Relaxed surfaces of CuIr2B2 (P-3m1)

Miller indices refer to the conventional cell with roughly a = 2.8 Å, c = 7.8 Å. A slab's termination, or an adsorbate's site, needn't be the most stable one. Unless it was free, the lattice is the bulk crystal's, which may come from another functional.

A (0001) slab (4 B, 2 Cu and 4 Ir atoms), relaxed in r2SCAN with the first 5 atoms held:
10
Lattice="2.9165 0 0 -1.4582 2.5257 0 0 0 27.4557" pbc="T T F"
Cu 0 0 5.971
Ir 0 1.684 8
B 1.458 0.842 9.277
B 0 1.684 10.152
Ir 1.458 0.842 11.431
Cu 0 0 13.527
Ir 0 1.684 15.618
B 1.458 0.842 16.879
B 0 1.684 17.759
Ir 1.458 0.842 18.995

A (0001) slab with H2O added as an adsorbate (28 B, 14 Cu, 2 H, 28 Ir and 1 O atoms), relaxed in r2SCAN with the first 35 atoms held:
73
Lattice="-1.4582 7.5772 0 -7.2911 2.5257 0 0 0 27.4557" pbc="T T F"
Cu 0 0 5.971
Cu -4.375 2.526 5.971
Cu -1.458 2.526 5.971
Cu -5.833 5.051 5.971
Cu -2.916 5.051 5.971
Cu -7.291 7.577 5.971
Cu -4.375 7.577 5.971
Ir -2.916 1.684 8
Ir -7.291 4.21 8
Ir -4.375 4.21 8
Ir -1.458 4.21 8
Ir -5.833 6.735 8
Ir -2.916 6.735 8
Ir -7.291 9.261 8
B -1.458 0.842 9.277
B -5.833 3.368 9.277
B -2.916 3.368 9.277
B -7.291 5.893 9.277
B -4.375 5.893 9.277
B -1.458 5.893 9.277
B -5.833 8.419 9.277
B -2.916 1.684 10.152
B -7.291 4.21 10.152
B -4.375 4.21 10.152
B -1.458 4.21 10.152
B -5.833 6.735 10.152
B -2.916 6.735 10.152
B -7.291 9.261 10.152
Ir -1.458 0.842 11.431
Ir -5.833 3.368 11.431
Ir -2.916 3.368 11.431
Ir -7.291 5.893 11.431
Ir -4.375 5.893 11.431
Ir -1.458 5.893 11.431
Ir -5.833 8.419 11.431
Cu -7.292 2.539 13.522
Cu -4.369 2.527 13.524
Cu -1.469 2.524 13.524
Cu -5.839 5.049 13.528
Cu -2.917 5.058 13.525
Cu -7.291 7.567 13.521
Cu -4.372 7.571 13.524
Ir -2.914 1.672 15.616
Ir -7.302 4.211 15.622
Ir -4.376 4.214 15.621
Ir -1.48 4.228 15.608
Ir -5.854 6.72 15.612
Ir -2.91 6.747 15.615
Ir -7.269 9.251 15.595
B -1.469 0.843 16.901
B -5.851 3.36 16.867
B -2.908 3.35 16.879
B -7.292 5.902 16.876
B -4.37 5.91 16.875
B -1.453 5.889 16.866
B -5.844 8.419 16.875
B -4.377 4.194 17.746
B -2.913 1.658 17.764
B -1.43 4.14 17.766
B -7.333 4.207 17.759
B -5.763 6.774 17.772
B -2.903 6.756 17.754
B -7.366 9.303 17.753
Ir -1.479 0.836 19.048
Ir -2.95 3.341 18.994
Ir -5.852 3.456 18.99
Ir -4.297 5.844 18.997
Ir -1.511 5.785 18.972
Ir -7.152 5.889 18.981
Ir -5.931 8.518 18.969
O -1.389 0.771 21.248
H -0.493 1.096 21.439
H -2.834 7.396 21.442

A (0001) slab with H2O added as an adsorbate (28 B, 14 Cu, 2 H, 28 Ir and 1 O atoms), relaxed in r2SCAN with the first 35 atoms held:
73
Lattice="-1.4582 7.5772 0 -7.2911 2.5257 0 0 0 27.4557" pbc="T T F"
Ir -1.458 0.842 5.961
Ir -5.833 3.368 5.961
Ir -2.916 3.368 5.961
Ir -7.291 5.893 5.961
Ir -4.375 5.893 5.961
Ir -1.458 5.893 5.961
Ir -5.833 8.419 5.961
B -2.916 1.684 7.198
B -7.291 4.21 7.198
B -4.375 4.21 7.198
B -1.458 4.21 7.198
B -5.833 6.735 7.198
B -2.916 6.735 7.198
B -7.291 9.261 7.198
B -1.458 0.842 8.078
B -5.833 3.368 8.078
B -2.916 3.368 8.078
B -7.291 5.893 8.078
B -4.375 5.893 8.078
B -1.458 5.893 8.078
B -5.833 8.419 8.078
Ir -2.916 1.684 9.339
Ir -7.291 4.21 9.339
Ir -4.375 4.21 9.339
Ir -1.458 4.21 9.339
Ir -5.833 6.735 9.339
Ir -2.916 6.735 9.339
Ir -7.291 9.261 9.339
Cu 0 0 11.431
Cu -4.375 2.526 11.431
Cu -1.458 2.526 11.431
Cu -5.833 5.051 11.431
Cu -2.916 5.051 11.431
Cu -7.291 7.577 11.431
Cu -4.375 7.577 11.431
Ir -1.461 0.844 13.53
Ir -5.831 3.373 13.524
Ir -2.914 3.366 13.531
Ir -7.297 5.888 13.521
Ir -4.372 5.893 13.517
Ir -1.456 5.9 13.507
Ir -5.83 8.419 13.524
B -2.916 1.686 14.829
B -7.293 4.204 14.82
B -4.375 4.211 14.812
B -1.458 4.221 14.809
B -5.835 6.73 14.801
B -2.912 6.736 14.807
B -7.289 9.262 14.802
B -1.467 0.849 15.696
B -5.842 3.372 15.689
B -2.914 3.367 15.693
B -7.299 5.883 15.675
B -4.37 5.897 15.672
B -1.459 5.887 15.665
B -5.816 8.415 15.682
Ir -5.844 6.72 16.94
Ir -7.279 9.246 16.936
Ir -2.922 1.696 16.994
Ir -7.306 4.209 16.976
Ir -4.372 4.218 16.953
Ir -1.454 4.206 16.957
Ir -2.909 6.744 16.951
Cu -4.601 2.635 18.987
Cu -5.818 5.042 18.999
Cu -2.921 5.056 19
Cu -4.401 7.266 18.985
Cu -1.424 7.356 18.985
Cu -7.158 7.649 19.008
Cu -1.244 2.896 19.095
H -2.444 1.745 20.936
H -0.971 1.38 21.107
O -1.568 2.14 21.066

A (0001) slab with NH3 added as an adsorbate (28 B, 14 Cu, 3 H, 28 Ir and 1 N atoms), relaxed in r2SCAN with the first 35 atoms held:
74
Lattice="-1.4582 7.5772 0 -7.2911 2.5257 0 0 0 27.4557" pbc="T T F"
Cu 0 0 5.971
Cu -4.375 2.526 5.971
Cu -1.458 2.526 5.971
Cu -5.833 5.051 5.971
Cu -2.916 5.051 5.971
Cu -7.291 7.577 5.971
Cu -4.375 7.577 5.971
Ir -2.916 1.684 8
Ir -7.291 4.21 8
Ir -4.375 4.21 8
Ir -1.458 4.21 8
Ir -5.833 6.735 8
Ir -2.916 6.735 8
Ir -7.291 9.261 8
B -1.458 0.842 9.277
B -5.833 3.368 9.277
B -2.916 3.368 9.277
B -7.291 5.893 9.277
B -4.375 5.893 9.277
B -1.458 5.893 9.277
B -5.833 8.419 9.277
B -2.916 1.684 10.152
B -7.291 4.21 10.152
B -4.375 4.21 10.152
B -1.458 4.21 10.152
B -5.833 6.735 10.152
B -2.916 6.735 10.152
B -7.291 9.261 10.152
Ir -1.458 0.842 11.431
Ir -5.833 3.368 11.431
Ir -2.916 3.368 11.431
Ir -7.291 5.893 11.431
Ir -4.375 5.893 11.431
Ir -1.458 5.893 11.431
Ir -5.833 8.419 11.431
Cu -7.284 2.534 13.522
Cu -4.371 2.523 13.526
Cu -1.469 2.528 13.522
Cu -5.837 5.049 13.526
Cu -2.916 5.056 13.526
Cu -7.291 7.577 13.524
Cu -4.371 7.567 13.522
Ir -2.909 1.673 15.613
Ir -7.304 4.209 15.613
Ir -4.375 4.21 15.618
Ir -1.463 4.232 15.61
Ir -5.85 6.719 15.61
Ir -2.91 6.747 15.613
Ir -7.269 9.254 15.61
B -1.458 0.842 16.9
B -2.905 3.346 16.875
B -5.858 3.368 16.875
B -7.29 5.9 16.875
B -4.362 5.915 16.875
B -1.454 5.889 16.875
B -5.839 8.417 16.875
B -4.375 4.21 17.733
B -2.901 1.644 17.76
B -1.468 4.125 17.77
B -7.333 4.216 17.76
B -5.755 6.769 17.77
B -2.89 6.768 17.76
B -7.359 9.312 17.77
Ir -3.005 3.305 18.995
Ir -5.843 3.475 18.995
Ir -4.277 5.848 18.995
Ir -1.486 5.771 18.974
Ir -7.172 5.93 18.974
Ir -5.924 8.504 18.974
Ir -1.458 0.842 19.071
N -1.458 0.842 21.224
H -0.544 0.567 21.572
H -1.677 1.771 21.572
H -3.612 7.765 21.572

A (01-11) slab with H2O added as an adsorbate (24 B, 12 Cu, 2 H, 24 Ir and 1 O atoms), relaxed in r2SCAN with the first 30 atoms held:
63
Lattice="8.7494 0 0 -4.3747 8.023 0 0 0 22.5848" pbc="T T F"
B -1.458 4.28 5.923
B 1.458 4.28 5.923
B 4.375 4.28 5.923
Ir -2.916 5.707 6.282
Ir 0 5.707 6.282
Ir 2.916 5.707 6.282
Cu 0 0.035 6.635
Cu 2.916 0.035 6.635
Cu 5.833 0.035 6.635
Ir 1.458 2.222 6.662
Ir 4.375 2.222 6.662
Ir 7.291 2.222 6.662
B 0 3.661 6.751
B 2.916 3.661 6.751
B 5.833 3.661 6.751
B 0 5.158 8.249
B 2.916 5.158 8.249
B 5.833 5.158 8.249
Ir -1.458 6.625 8.801
Ir 1.458 6.625 8.801
Ir 4.375 6.625 8.801
Ir 0 3.1 8.9
Ir 2.916 3.1 8.9
Ir 5.833 3.1 8.9
Cu 1.458 0.839 8.955
Cu 4.375 0.839 8.955
Cu 7.291 0.839 8.955
B -1.458 4.568 9.325
B 1.458 4.568 9.325
B 4.375 4.568 9.325
B -1.456 5.84 10.748
B 1.493 5.841 10.766
B 4.352 5.835 10.76
Cu 2.918 1.528 11.12
Cu 5.83 1.545 11.153
Cu 0.023 1.554 11.151
Ir -2.939 7.301 11.177
Ir 0.018 7.303 11.175
Ir 2.929 7.319 11.167
Ir -1.452 3.773 11.264
Ir 1.505 3.786 11.29
Ir 4.35 3.783 11.292
B 0.012 5.241 11.797
B 5.825 5.246 11.803
B 2.933 5.282 11.884
B -2.957 6.673 13.269
B 0.024 6.709 13.304
Ir 0.007 0.146 13.43
Ir 2.901 0.086 13.391
Ir 5.892 0.095 13.411
Cu 1.503 2.309 13.423
Cu 4.389 2.265 13.387
Cu 7.295 2.32 13.407
Ir 0.011 4.641 13.742
Ir 5.848 4.625 13.741
Ir 2.969 4.701 13.829
B 2.969 6.82 14.008
B -1.45 6.07 14.104
B 1.444 6.057 14.15
B 4.495 6.103 14.466
O 4.814 6.463 16.037
H -3.81 7.433 16.039
H -3.068 6.058 16.229

A (01-11) slab with H2O added as an adsorbate (24 B, 12 Cu, 2 H, 24 Ir and 1 O atoms), relaxed in r2SCAN with the first 30 atoms held:
63
Lattice="8.7494 0 0 -4.3747 8.023 0 0 0 22.5848" pbc="T T F"
B -1.458 4.28 5.923
B 1.458 4.28 5.923
B 4.375 4.28 5.923
Ir -2.916 5.707 6.282
Ir 0 5.707 6.282
Ir 2.916 5.707 6.282
Cu 0 0.035 6.635
Cu 2.916 0.035 6.635
Cu 5.833 0.035 6.635
Ir 1.458 2.222 6.662
Ir 4.375 2.222 6.662
Ir 7.291 2.222 6.662
B 0 3.661 6.751
B 2.916 3.661 6.751
B 5.833 3.661 6.751
B 0 5.158 8.249
B 2.916 5.158 8.249
B 5.833 5.158 8.249
Ir -1.458 6.625 8.801
Ir 1.458 6.625 8.801
Ir 4.375 6.625 8.801
Ir 0 3.1 8.9
Ir 2.916 3.1 8.9
Ir 5.833 3.1 8.9
Cu 1.458 0.839 8.955
Cu 4.375 0.839 8.955
Cu 7.291 0.839 8.955
B -1.458 4.568 9.325
B 1.458 4.568 9.325
B 4.375 4.568 9.325
B -1.452 5.83 10.762
B 1.449 5.83 10.761
B 4.375 5.847 10.76
Cu 2.942 1.54 11.114
Cu 5.803 1.54 11.113
Cu 0.001 1.551 11.132
Ir -2.909 7.311 11.185
Ir -0.001 7.294 11.172
Ir 2.908 7.311 11.181
Ir -1.459 3.784 11.283
Ir 1.457 3.784 11.283
Ir 4.372 3.79 11.279
B 2.911 5.257 11.835
B 5.835 5.256 11.84
B -0.001 5.219 11.91
B -0.002 6.673 13.244
B -2.912 6.764 13.327
B 2.909 6.76 13.322
Ir 2.958 0.142 13.442
Ir 5.791 0.139 13.439
Ir -0.004 0.175 13.409
Cu 1.602 2.313 13.365
Cu 7.139 2.313 13.362
Cu 4.372 2.362 13.47
Ir 2.936 4.712 13.803
Ir 5.819 4.716 13.806
Ir -0.006 4.728 13.94
B 1.468 6.148 14.194
B -1.468 6.155 14.198
B 4.373 6.158 14.16
H -0.182 2.5 15.566
O 0.044 3.402 15.859
H 0.975 3.347 16.116

A (01-11) slab (24 B, 12 Cu and 24 Ir atoms), relaxed in r2SCAN with the first 30 atoms held:
60
Lattice="8.7494 0 0 -4.3747 8.023 0 0 0 22.5848" pbc="T T F"
B -1.458 4.28 5.923
B 1.458 4.28 5.923
B 4.375 4.28 5.923
Ir -2.916 5.707 6.282
Ir 0 5.707 6.282
Ir 2.916 5.707 6.282
Cu 0 0.035 6.635
Cu 2.916 0.035 6.635
Cu 5.833 0.035 6.635
Ir 1.458 2.222 6.662
Ir 4.375 2.222 6.662
Ir 7.291 2.222 6.662
B 0 3.661 6.751
B 2.916 3.661 6.751
B 5.833 3.661 6.751
B 0 5.158 8.249
B 2.916 5.158 8.249
B 5.833 5.158 8.249
Ir -1.458 6.625 8.801
Ir 1.458 6.625 8.801
Ir 4.375 6.625 8.801
Ir 0 3.1 8.9
Ir 2.916 3.1 8.9
Ir 5.833 3.1 8.9
Cu 1.458 0.839 8.955
Cu 4.375 0.839 8.955
Cu 7.291 0.839 8.955
B -1.458 4.568 9.325
B 1.458 4.568 9.325
B 4.375 4.568 9.325
B -1.459 5.834 10.747
B 1.486 5.836 10.765
B 4.346 5.836 10.765
Cu 2.915 1.527 11.11
Cu 0.015 1.542 11.167
Cu 5.819 1.542 11.167
Ir -2.938 7.299 11.168
Ir 0.02 7.299 11.17
Ir 2.916 7.323 11.158
Ir -1.458 3.763 11.262
Ir 1.495 3.78 11.29
Ir 4.337 3.78 11.29
B 0.004 5.237 11.795
B 5.828 5.237 11.795
B 2.916 5.289 11.879
B -2.94 6.703 13.294
B 0.022 6.704 13.296
Ir 2.915 0.096 13.363
Ir 5.891 0.082 13.426
Ir 8.69 0.082 13.426
Cu 1.427 2.261 13.382
Cu 4.402 2.26 13.381
Cu 7.291 2.318 13.405
Ir -0.007 4.643 13.739
Ir 5.839 4.642 13.739
Ir 2.915 4.677 13.808
B -1.459 6.08 14.103
B 1.421 6.062 14.18
B 4.41 6.061 14.18
B 2.916 6.841 14.276

A (01-11) slab with NH3 added as an adsorbate (24 B, 12 Cu, 3 H, 24 Ir and 1 N atoms), relaxed in r2SCAN with the first 30 atoms held:
64
Lattice="8.7494 0 0 -4.3747 8.023 0 0 0 22.5848" pbc="T T F"
B -1.458 4.28 5.923
B 1.458 4.28 5.923
B 4.375 4.28 5.923
Ir -2.916 5.707 6.282
Ir 0 5.707 6.282
Ir 2.916 5.707 6.282
Cu 0 0.035 6.635
Cu 2.916 0.035 6.635
Cu 5.833 0.035 6.635
Ir 1.458 2.222 6.662
Ir 4.375 2.222 6.662
Ir 7.291 2.222 6.662
B 0 3.661 6.751
B 2.916 3.661 6.751
B 5.833 3.661 6.751
B 0 5.158 8.249
B 2.916 5.158 8.249
B 5.833 5.158 8.249
Ir -1.458 6.625 8.801
Ir 1.458 6.625 8.801
Ir 4.375 6.625 8.801
Ir 0 3.1 8.9
Ir 2.916 3.1 8.9
Ir 5.833 3.1 8.9
Cu 1.458 0.839 8.955
Cu 4.375 0.839 8.955
Cu 7.291 0.839 8.955
B -1.458 4.568 9.325
B 1.458 4.568 9.325
B 4.375 4.568 9.325
B -1.461 5.841 10.758
B 1.458 5.833 10.75
B 4.378 5.841 10.758
Cu -0.002 1.546 11.144
Cu 2.919 1.546 11.143
Cu 5.833 1.549 11.095
Ir -2.916 7.314 11.2
Ir 0.003 7.301 11.184
Ir 2.914 7.301 11.184
Ir -1.464 3.783 11.279
Ir 1.458 3.782 11.286
Ir 4.382 3.783 11.278
B 0.006 5.252 11.837
B 2.911 5.252 11.837
B 5.833 5.255 11.838
Ir 5.834 0.215 13.349
B 0.056 6.719 13.324
B 2.861 6.718 13.323
Ir -0.031 0.134 13.444
Ir 2.948 0.134 13.443
Cu 1.457 2.31 13.433
B -2.916 6.746 13.358
Cu 4.348 2.356 13.458
Cu 7.319 2.356 13.458
Ir 0.004 4.674 13.785
Ir 2.913 4.673 13.784
Ir 5.833 4.69 13.799
B -1.44 6.112 14.155
B 4.356 6.111 14.155
B 1.459 6.143 14.397
N 1.458 6.603 15.93
H 0.631 7.176 16.109
H 2.282 7.18 16.108
H 1.46 5.804 16.561

A (01-11) slab with NH3 added as an adsorbate (24 B, 12 Cu, 3 H, 24 Ir and 1 N atoms), relaxed in r2SCAN with the first 30 atoms held:
64
Lattice="8.7494 0 0 -4.3747 8.023 0 0 0 22.5848" pbc="T T F"
B -1.458 4.28 5.923
B 1.458 4.28 5.923
B 4.375 4.28 5.923
Ir -2.916 5.707 6.282
Ir 0 5.707 6.282
Ir 2.916 5.707 6.282
Cu 0 0.035 6.635
Cu 2.916 0.035 6.635
Cu 5.833 0.035 6.635
Ir 1.458 2.222 6.662
Ir 4.375 2.222 6.662
Ir 7.291 2.222 6.662
B 0 3.661 6.751
B 2.916 3.661 6.751
B 5.833 3.661 6.751
B 0 5.158 8.249
B 2.916 5.158 8.249
B 5.833 5.158 8.249
Ir -1.458 6.625 8.801
Ir 1.458 6.625 8.801
Ir 4.375 6.625 8.801
Ir 0 3.1 8.9
Ir 2.916 3.1 8.9
Ir 5.833 3.1 8.9
Cu 1.458 0.839 8.955
Cu 4.375 0.839 8.955
Cu 7.291 0.839 8.955
B -1.458 4.568 9.325
B 1.458 4.568 9.325
B 4.375 4.568 9.325
B -1.445 5.828 10.761
B 1.444 5.829 10.761
B 4.374 5.849 10.759
Cu 2.944 1.545 11.113
Cu 5.805 1.546 11.113
Cu 0 1.554 11.127
Ir -2.903 7.311 11.177
Ir 0 7.299 11.165
Ir 2.903 7.312 11.177
Ir -1.453 3.789 11.289
Ir 1.453 3.789 11.289
Ir 4.374 3.794 11.28
B 2.91 5.259 11.836
B 5.839 5.259 11.836
B 0 5.218 11.934
B 0 6.659 13.218
B -2.908 6.757 13.313
B 2.907 6.76 13.314
Ir 2.963 0.137 13.441
Ir 5.785 0.138 13.441
Ir 0 0.169 13.386
Cu 1.616 2.316 13.369
Cu 7.135 2.316 13.372
Cu 4.372 2.362 13.477
Ir 2.934 4.714 13.803
Ir 5.813 4.713 13.802
Ir 0.001 4.735 14.007
B -1.468 6.16 14.201
B 1.467 6.163 14.202
B 4.374 6.16 14.153
H 0.053 2.482 15.624
N 0.006 3.475 15.85
H -0.843 3.636 16.381
H 0.805 3.702 16.432

A (01-11) slab with NH3 added as an adsorbate (24 B, 12 Cu, 3 H, 24 Ir and 1 N atoms), relaxed in r2SCAN with the first 30 atoms held:
64
Lattice="8.7494 0 0 -4.3747 8.023 0 0 0 22.5848" pbc="T T F"
B -1.458 4.28 5.923
B 1.458 4.28 5.923
B 4.375 4.28 5.923
Ir -2.916 5.707 6.282
Ir 0 5.707 6.282
Ir 2.916 5.707 6.282
Cu 0 0.035 6.635
Cu 2.916 0.035 6.635
Cu 5.833 0.035 6.635
Ir 1.458 2.222 6.662
Ir 4.375 2.222 6.662
Ir 7.291 2.222 6.662
B 0 3.661 6.751
B 2.916 3.661 6.751
B 5.833 3.661 6.751
B 0 5.158 8.249
B 2.916 5.158 8.249
B 5.833 5.158 8.249
Ir -1.458 6.625 8.801
Ir 1.458 6.625 8.801
Ir 4.375 6.625 8.801
Ir 0 3.1 8.9
Ir 2.916 3.1 8.9
Ir 5.833 3.1 8.9
Cu 1.458 0.839 8.955
Cu 4.375 0.839 8.955
Cu 7.291 0.839 8.955
B -1.458 4.568 9.325
B 1.458 4.568 9.325
B 4.375 4.568 9.325
B -1.458 5.83 10.744
B 1.484 5.836 10.765
B 4.349 5.837 10.765
Cu 2.916 1.532 11.084
Cu 0.013 1.539 11.172
Cu 5.82 1.539 11.172
Ir -2.933 7.294 11.177
Ir 0.018 7.294 11.177
Ir 2.917 7.323 11.166
Ir -1.458 3.764 11.265
Ir 1.494 3.781 11.286
Ir 4.339 3.781 11.286
B -0.004 5.241 11.805
B 5.837 5.241 11.804
B 2.916 5.287 11.87
Ir 2.918 0.155 13.313
B -2.885 6.687 13.299
B -0.029 6.686 13.299
Ir 5.873 0.057 13.439
Ir 8.711 0.057 13.438
Cu 1.393 2.272 13.39
Cu 4.443 2.272 13.39
Cu 7.292 2.288 13.397
Ir -0.015 4.626 13.736
Ir 5.85 4.626 13.735
Ir 2.918 4.659 13.796
B 1.411 6.039 14.172
B 4.425 6.039 14.171
B 2.918 6.814 14.249
B -1.457 6.11 14.356
N -1.458 6.548 15.899
H -2.283 7.123 16.084
H -0.632 7.12 16.085
H -1.46 5.74 16.519

A (01-11) slab with NH3 added as an adsorbate (24 B, 12 Cu, 3 H, 24 Ir and 1 N atoms), relaxed in r2SCAN with the first 30 atoms held:
64
Lattice="8.7494 0 0 -4.3747 8.023 0 0 0 22.5848" pbc="T T F"
B -1.458 4.28 5.923
B 1.458 4.28 5.923
B 4.375 4.28 5.923
Ir -2.916 5.707 6.282
Ir 0 5.707 6.282
Ir 2.916 5.707 6.282
Cu 0 0.035 6.635
Cu 2.916 0.035 6.635
Cu 5.833 0.035 6.635
Ir 1.458 2.222 6.662
Ir 4.375 2.222 6.662
Ir 7.291 2.222 6.662
B 0 3.661 6.751
B 2.916 3.661 6.751
B 5.833 3.661 6.751
B 0 5.158 8.249
B 2.916 5.158 8.249
B 5.833 5.158 8.249
Ir -1.458 6.625 8.801
Ir 1.458 6.625 8.801
Ir 4.375 6.625 8.801
Ir 0 3.1 8.9
Ir 2.916 3.1 8.9
Ir 5.833 3.1 8.9
Cu 1.458 0.839 8.955
Cu 4.375 0.839 8.955
Cu 7.291 0.839 8.955
B -1.458 4.568 9.325
B 1.458 4.568 9.325
B 4.375 4.568 9.325
B -1.458 5.829 10.751
B 1.467 5.83 10.766
B 4.366 5.83 10.766
Cu -0.008 1.508 11.145
Cu 5.841 1.508 11.145
Ir 2.916 7.29 11.123
Cu 2.917 1.51 11.187
Ir -2.909 7.302 11.228
Ir -0.008 7.302 11.227
Ir -1.458 3.755 11.256
Ir 1.489 3.759 11.268
Ir 4.344 3.759 11.268
B 0.004 5.22 11.797
B 5.829 5.22 11.797
B 2.916 5.262 11.845
Cu 1.292 2.209 13.311
Cu 4.543 2.21 13.31
B -2.938 6.643 13.289
B 0.022 6.643 13.288
Ir 5.907 0.009 13.433
Ir 8.675 0.009 13.432
Cu 7.292 2.255 13.385
Ir 2.917 0.046 13.59
Ir 0.006 4.576 13.737
Ir 5.827 4.575 13.737
Ir 2.916 4.593 13.757
B -1.459 5.963 14.121
B 1.423 5.986 14.188
B 4.41 5.985 14.189
B 2.917 6.741 14.286
N 2.931 0.633 15.654
H 2.938 1.647 15.718
H 2.1 0.288 16.124
H 3.763 0.276 16.113
